Relaxed point defects in CdTeIn3As3 (R3m)

Each is one defect in a periodic cell, named by the atoms that it adds and removes. Nearby atoms may have rearranged, and its site needn't be the most stable one. Unless it was free, the lattice is the bulk crystal's, which may come from another functional.

One Cd vacancy (As24Cd7In24Te8), relaxed in r2SCAN+rVV10:
63
Lattice="8.791 5.0755 7.099 -8.791 5.0755 7.099 0 -10.151 7.099" pbc="T T T"
Te 0 0 2.641
Te 0 -5.049 6.195
As -2.195 -1.267 6.22
As 2.195 -1.267 6.22
Te -4.373 2.525 6.195
As 0 2.534 6.22
Te 4.373 2.525 6.195
In 0 -2.352 7.242
In -2.037 1.176 7.242
In 2.037 1.176 7.242
As -2.204 -6.327 9.748
As 2.204 -6.327 9.748
Te -4.383 -2.531 9.746
Te 4.383 -2.531 9.746
As -6.582 1.254 9.748
As 6.582 1.254 9.748
As -4.377 5.073 9.748
Te 0 5.062 9.746
As 4.377 5.073 9.748
As 0 -2.235 9.883
As -1.935 1.117 9.883
As 1.935 1.117 9.883
In -1.969 -3.825 10.63
In 1.969 -3.825 10.63
In -4.297 0.207 10.63
In 4.297 0.207 10.63
In -2.328 3.618 10.63
In 2.328 3.618 10.63
In 0 -7.446 10.686
In -6.448 3.723 10.686
In 6.448 3.723 10.686
Te 0 0 12.882
As -6.6 -3.81 13.289
As -2.179 -3.793 13.276
As 2.179 -3.793 13.276
As 6.6 -3.81 13.289
As -4.374 0.01 13.276
As 4.374 0.01 13.276
As -2.196 3.783 13.276
As 2.196 3.783 13.276
As 0 7.621 13.289
Cd 0 -5.076 14.007
Cd -4.396 2.538 14.007
Cd 4.396 2.538 14.007
In -2.225 -1.285 14.136
In 2.225 -1.285 14.136
In 0 2.57 14.136
In -4.378 -4.913 14.21
In 4.378 -4.913 14.21
In -6.443 -1.335 14.21
In 6.443 -1.335 14.21
In -2.066 6.247 14.21
In 2.066 6.247 14.21
As -2.192 -1.265 16.794
As 2.192 -1.265 16.794
As 0 2.531 16.794
Cd -4.383 -2.53 17.542
Cd 4.383 -2.53 17.542
Cd 0 5.061 17.542
In 0 -2.384 17.747
In -2.064 1.192 17.747
In 2.064 1.192 17.747
Cd 0 0 21.104
